Relaxed crystal structures

MgNb2RuSe6 (P63/mcm), relaxed in r2SCAN+rVV10:
{"group": "P6_3/mcm", "cell": {"a": 5.957, "c": 13.928}, "sites": [["Mg", "2b", 0, 0, 0], ["Ru", "2a", 0, 0, 0.25], ["Nb", "4c", "1/3", "2/3", 0.25], ["Se", "12k", 0.3259, 0, 0.1318]]}

MgNb2RuSe6 (C2/m), relaxed in r2SCAN+rVV10:
{"group": "C2/m", "cell": {"a": 5.967, "b": 10.934, "c": 6.568, "beta": 94.91}, "sites": [["Ru", "2a", 0, 0, 0], ["Nb", "4g", 0, 0.3686, 0], ["Mg", "2c", 0, 0, 0.5], ["Se", "4i", 0.344, 0, 0.2709], ["Se", "8j", 0.8627, 0.1721, 0.2238]]}

MgNb2Se4 (Pnnm), no spin, relaxed in r2SCAN+rVV10:
{"group": "Pnnm", "cell": {"a": 13.418, "b": 6.045, "c": 3.523}, "sites": [["Mg", "2a", 0, 0, 0], ["Nb", "4g", 0.2503, -0.0081, 0], ["Se", "4g", 0.1266, 0.3313, 0], ["Se", "4g", 0.3743, 0.3215, 0]]}

MgNb2RuSe6 (P2/m), relaxed in r2SCAN+rVV10:
{"group": "P2/m", "cell": {"a": 6.018, "b": 3.594, "c": 73.426, "beta": 90.31}, "sites": [["Ru", "1a", 0, 0, 0], ["Se", "2m", 0.3735, 0, 0.0138], ["Se", "2n", 0.8743, 0.5, 0.0202], ["Ru", "2n", 0.5023, 0.5, 0.0338], ["Se", "2n", 0.1315, 0.5, 0.0479], ["Se", "2m", 0.6317, 0, 0.0541], ["Ru", "2m", 0.0062, 0, 0.068], ["Se", "2m", 0.3795, 0, 0.0816], ["Se", "2n", 0.8771, 0.5, 0.0887], ["Ru", "2n", 0.5041, 0.5, 0.1014], ["Se", "2n", 0.1378, 0.5, 0.115], ["Se", "2m", 0.6016, 0, 0.1236], ["Mg", "2m", -0.0115, 0, 0.1373], ["Se", "2m", 0.299, 0, 0.1635], ["Se", "2n", 0.7972, 0.5, 0.1631], ["Nb", "2m", -0.0397, 0, 0.1858], ["Nb", "2n", 0.4656, 0.5, 0.1855], ["Se", "2m", 0.2961, 0, 0.2081], ["Se", "2n", 0.8052, 0.5, 0.2082], ["Mg", "2n", 0.4714, 0.5, 0.2308], ["Se", "2m", 0.6502, 0, 0.2539], ["Se", "2n", 0.1405, 0.5, 0.2541], ["Nb", "2m", -0.0171, 0, 0.2764], ["Nb", "2n", 0.4833, 0.5, 0.2765], ["Se", "2m", 0.6431, 0, 0.2989], ["Se", "2n", 0.1535, 0.5, 0.2991], ["Mg", "2m", -0.0219, 0, 0.3218], ["Se", "2m", 0.3124, 0, 0.3449], ["Se", "2n", 0.8024, 0.5, 0.3447], ["Nb", "2m", -0.0275, 0, 0.3674], ["Nb", "2n", 0.4727, 0.5, 0.3673], ["Se", "2m", 0.3052, 0, 0.39], ["Se", "2n", 0.8155, 0.5, 0.3897], ["Mg", "2n", 0.4835, 0.5, 0.4127], ["Se", "2m", 0.6621, 0, 0.4355], ["Se", "2n", 0.153, 0.5, 0.436], ["Nb", "2m", -0.0077, 0, 0.4583], ["Nb", "2n", 0.4975, 0.5, 0.4586], ["Se", "2m", 0.6556, 0, 0.4808], ["Se", "2n", 0.1633, 0.5, 0.4805], ["Ru", "1c", 0, 0, 0.5]]}

MgNb2RuSe6 (Pm), relaxed in r2SCAN+rVV10:
{"group": "Pm", "cell": {"a": 6.016, "b": 3.594, "c": 73.397, "beta": 90.16}, "sites": [["Ru", "1a", 0, 0, 0], ["Se", "1a", 0.3729, 0, 0.0139], ["Se", "1b", 0.8739, 0.5, 0.0203], ["Ru", "1b", 0.5009, 0.5, 0.0339], ["Se", "1b", 0.1299, 0.5, 0.048], ["Se", "1a", 0.6296, 0, 0.0542], ["Ru", "1a", 0.004, 0, 0.0681], ["Se", "1a", 0.3769, 0, 0.0817], ["Se", "1b", 0.8742, 0.5, 0.0887], ["Ru", "1b", 0.5004, 0.5, 0.1014], ["Se", "1b", 0.1342, 0.5, 0.1151], ["Se", "1a", 0.5985, 0, 0.1236], ["Mg", "1a", 0.9843, 0, 0.1374], ["Se", "1a", 0.2951, 0, 0.1635], ["Se", "1b", 0.7931, 0.5, 0.1632], ["Nb", "1a", 0.9557, 0, 0.1858], ["Nb", "1b", 0.4608, 0.5, 0.1855], ["Se", "1a", 0.2907, 0, 0.2082], ["Se", "1b", 0.7998, 0.5, 0.2082], ["Mg", "1b", 0.4654, 0.5, 0.2309], ["Se", "1a", 0.6436, 0, 0.254], ["Se", "1b", 0.1339, 0.5, 0.2542], ["Nb", "1a", 0.9756, 0, 0.2765], ["Nb", "1b", 0.476, 0.5, 0.2766], ["Se", "1a", 0.635, 0, 0.299], ["Se", "1b", 0.1455, 0.5, 0.2992], ["Mg", "1a", 0.9692, 0, 0.3219], ["Se", "1a", 0.3028, 0, 0.3451], ["Se", "1b", 0.7928, 0.5, 0.3448], ["Nb", "1a", 0.9621, 0, 0.3675], ["Nb", "1b", 0.4623, 0.5, 0.3674], ["Se", "1a", 0.2941, 0, 0.3901], ["Se", "1b", 0.8045, 0.5, 0.3899], ["Mg", "1b", 0.4719, 0.5, 0.4128], ["Se", "1a", 0.6497, 0, 0.4357], ["Se", "1b", 0.1396, 0.5, 0.4359], ["Nb", "1a", 0.9817, 0, 0.4583], ["Nb", "1b", 0.4818, 0.5, 0.4584], ["Se", "1a", 0.641, 0, 0.4808], ["Se", "1b", 0.1513, 0.5, 0.481], ["Mg", "1a", 0.9749, 0, 0.5038], ["Se", "1a", 0.3087, 0, 0.5268], ["Se", "1b", 0.7985, 0.5, 0.5266], ["Nb", "1a", 0.968, 0, 0.5493], ["Nb", "1b", 0.468, 0.5, 0.5492], ["Se", "1a", 0.2999, 0, 0.5719], ["Se", "1b", 0.8102, 0.5, 0.5717], ["Mg", "1b", 0.4778, 0.5, 0.5947], ["Se", "1a", 0.6557, 0, 0.6175], ["Se", "1b", 0.1455, 0.5, 0.6177], ["Nb", "1a", -0.0124, 0, 0.6401], ["Nb", "1b", 0.4876, 0.5, 0.6402], ["Se", "1a", 0.6469, 0, 0.6626], ["Se", "1b", 0.1572, 0.5, 0.6628], ["Mg", "1a", 0.9808, 0, 0.6856], ["Se", "1a", 0.3146, 0, 0.7086], ["Se", "1b", 0.8045, 0.5, 0.7084], ["Nb", "1a", 0.9739, 0, 0.7311], ["Nb", "1b", 0.474, 0.5, 0.731], ["Se", "1a", 0.306, 0, 0.7537], ["Se", "1b", 0.816, 0.5, 0.7535], ["Mg", "1b", 0.4835, 0.5, 0.7765], ["Se", "1a", 0.6599, 0, 0.7995], ["Se", "1b", 0.1511, 0.5, 0.7996], ["Nb", "1a", -0.0105, 0, 0.8221], ["Nb", "1b", 0.494, 0.5, 0.8224], ["Se", "1a", 0.6501, 0, 0.8449], ["Se", "1b", 0.1583, 0.5, 0.8437], ["Ru", "1a", -0.0022, 0, 0.8647], ["Se", "1a", 0.3653, 0, 0.8784], ["Se", "1b", 0.8626, 0.5, 0.8835], ["Ru", "1b", 0.4925, 0.5, 0.8982], ["Se", "1b", 0.1232, 0.5, 0.9121], ["Se", "1a", 0.6245, 0, 0.9184], ["Ru", "1a", 0.9976, 0, 0.932], ["Se", "1a", 0.3711, 0, 0.946], ["Se", "1b", 0.8713, 0.5, 0.9523], ["Ru", "1b", 0.4984, 0.5, 0.9661], ["Se", "1b", 0.1264, 0.5, 0.98], ["Se", "1a", 0.6262, 0, 0.9863]]}

MgNb2Ru2Se8 (C2/m), no spin, relaxed in r2SCAN+rVV10:
{"group": "C2/m", "cell": {"a": 11.782, "b": 7.203, "c": 8.827, "beta": 131.57}, "sites": [["Mg", "2a", 0, 0, 0], ["Ru", "4i", 0.2078, 0, 0.4883], ["Nb", "4h", 0, 0.228, 0.5], ["Se", "4i", 0.0789, 0, 0.7808], ["Se", "4i", 0.4978, 0, 0.7016], ["Se", "8j", 0.2132, 0.2354, 0.2778]]}

MgNb2RuSe6 (Pmn21), relaxed in r2SCAN+rVV10:
{"group": "Pmn2_1", "cell": {"a": 3.595, "b": 73.756, "c": 6.007}, "sites": [["Se", "2a", 0.5, 0.0031, 0.8742], ["Ru", "2a", 0.5, 0.0169, 0.5013], ["Se", "2a", 0.5, 0.0306, 0.128], ["Se", "2a", 0, 0.0369, 0.6276], ["Ru", "2a", 0, 0.0508, 0.0009], ["Se", "2a", 0, 0.0644, 0.3735], ["Se", "2a", 0.5, 0.0707, 0.875], ["Ru", "2a", 0.5, 0.0844, 0.505], ["Se", "2a", 0.5, 0.0991, 0.1346], ["Se", "2a", 0, 0.1041, 0.6311], ["Ru", "2a", 0, 0.1178, 0.9986], ["Se", "2a", 0, 0.1376, 0.3455], ["Se", "2a", 0.5, 0.1387, 0.8373], ["Nb", "2a", 0, 0.1603, 0.0053], ["Nb", "2a", 0.5, 0.16, 0.5008], ["Se", "2a", 0, 0.1828, 0.3343], ["Se", "2a", 0.5, 0.1827, 0.843], ["Mg", "2a", 0.5, 0.2058, 0.5098], ["Se", "2a", 0, 0.2284, 0.6863], ["Se", "2a", 0.5, 0.2286, 0.176], ["Nb", "2a", 0, 0.2509, 0.0178], ["Nb", "2a", 0.5, 0.2509, 0.5175], ["Se", "2a", 0, 0.2732, 0.6762], ["Se", "2a", 0.5, 0.2734, 0.1862], ["Mg", "2a", 0, 0.2963, 0.0091], ["Se", "2a", 0, 0.3191, 0.3427], ["Se", "2a", 0.5, 0.3189, 0.8322], ["Nb", "2a", 0, 0.3415, 1.0013], ["Nb", "2a", 0.5, 0.3414, 0.5009], ["Se", "2a", 0, 0.3639, 0.3326], ["Se", "2a", 0.5, 0.3637, 0.8424], ["Mg", "2a", 0.5, 0.387, 0.5097], ["Se", "2a", 0, 0.4094, 0.6848], ["Se", "2a", 0.5, 0.4095, 0.1742], ["Nb", "2a", 0, 0.4318, 0.0177], ["Nb", "2a", 0.5, 0.4319, 0.5141], ["Se", "2a", 0, 0.4539, 0.6766], ["Se", "2a", 0.5, 0.4542, 0.1823], ["Mg", "2a", 0, 0.4797, -0.0045], ["Se", "2a", 0, 0.4983, 0.3681]]}

MgNb2RuSe6 (Pmn21), relaxed in r2SCAN+rVV10:
{"group": "Pmn2_1", "cell": {"a": 3.601, "b": 72.802, "c": 6.039}, "sites": [["Se", "2a", 0.5, 0.0032, 0.8735], ["Ru", "2a", 0.5, 0.0171, 0.5008], ["Se", "2a", 0.5, 0.031, 0.1278], ["Se", "2a", 0, 0.0373, 0.6273], ["Ru", "2a", 0, 0.0513, 0.0004], ["Se", "2a", 0, 0.0651, 0.3728], ["Se", "2a", 0.5, 0.0714, 0.8742], ["Ru", "2a", 0.5, 0.0854, 0.5047], ["Se", "2a", 0.5, 0.1002, 0.1344], ["Se", "2a", 0, 0.1053, 0.6314], ["Ru", "2a", 0, 0.1191, 0.9981], ["Se", "2a", 0, 0.139, 0.3448], ["Se", "2a", 0.5, 0.1402, 0.837], ["Nb", "2a", 0, 0.1619, 0.0052], ["Nb", "2a", 0.5, 0.1616, 0.5006], ["Se", "2a", 0, 0.1847, 0.3342], ["Se", "2a", 0.5, 0.1846, 0.8424], ["Mg", "2a", 0.5, 0.2081, 0.51], ["Se", "2a", 0, 0.2307, 0.6866], ["Se", "2a", 0.5, 0.2309, 0.1763], ["Nb", "2a", 0, 0.2534, 0.018], ["Nb", "2a", 0.5, 0.2535, 0.5172], ["Se", "2a", 0, 0.276, 0.6768], ["Se", "2a", 0.5, 0.2762, 0.1861], ["Mg", "2a", 0, 0.2996, 0.0077], ["Se", "2a", 0, 0.322, 0.3495], ["Se", "2a", 0.5, 0.3226, 0.839], ["Nb", "2a", 0, 0.3453, 0.0178], ["Nb", "2a", 0.5, 0.3452, 0.4975], ["Se", "2a", 0, 0.3677, 0.3443], ["Se", "2a", 0.5, 0.367, 0.8415], ["Se", "2a", 0, 0.4086, 0.6843], ["Se", "2a", 0.5, 0.4086, 0.184], ["Nb", "2a", 0, 0.4309, 0.0199], ["Nb", "2a", 0.5, 0.4309, 0.5201], ["Se", "2a", 0, 0.4543, 0.6842], ["Se", "2a", 0.5, 0.4543, 0.1842], ["Mg", "2a", 0, 0.4773, 0.0203], ["Mg", "2a", 0.5, 0.4773, 0.5203], ["Se", "2a", 0, 0.5, 0.3562]]}

MgNb2RuSe6 (C2/m), relaxed in r2SCAN:
{"group": "C2/m", "cell": {"a": 5.991, "b": 10.979, "c": 6.634, "beta": 94.89}, "sites": [["Ru", "2a", 0, 0, 0], ["Nb", "4g", 0, 0.3687, 0], ["Mg", "2c", 0, 0, 0.5], ["Se", "4i", 0.3428, 0, 0.2675], ["Se", "8j", 0.8626, 0.1713, 0.2216]]}

MgNb2RuSe6 (P-1), relaxed in r2SCAN+rVV10:
{"group": "P-1", "cell": {"a": 7.446, "b": 8.79, "c": 14.146, "alpha": 79.45, "beta": 74.67, "gamma": 69.23}, "sites": [["Mg", "2i", 0.095, 0.321, 0.0813], ["Mg", "2i", 0.2482, 0.9802, 0.2628], ["Ru", "2i", 0.2599, 0.1915, 0.5438], ["Ru", "2i", 0.4253, 0.8339, 0.7285], ["Nb", "2i", 0.0899, 0.4987, 0.401], ["Nb", "2i", 0.0969, 0.1642, 0.7569], ["Nb", "2i", 0.2499, 0.8096, 0.9404], ["Nb", "2i", 0.4239, 0.4723, 0.1106], ["Se", "2i", 0.0507, 0.6434, 0.081], ["Se", "2i", 0.0677, 0.7125, 0.5048], ["Se", "2i", 0.1046, 0.0115, 0.0955], ["Se", "2i", 0.1396, 0.9643, 0.6435], ["Se", "2i", 0.2261, 0.3002, 0.2479], ["Se", "2i", 0.2411, 0.3764, 0.6625], ["Se", "2i", 0.265, 0.679, 0.2571], ["Se", "2i", 0.2727, 0.621, 0.816], ["Se", "2i", 0.387, 0.0364, 0.8433], ["Se", "2i", 0.4134, 0.9918, 0.4086], ["Se", "2i", 0.4525, 0.3491, 0.4154], ["Se", "2i", 0.4531, 0.2847, 0.9795]]}
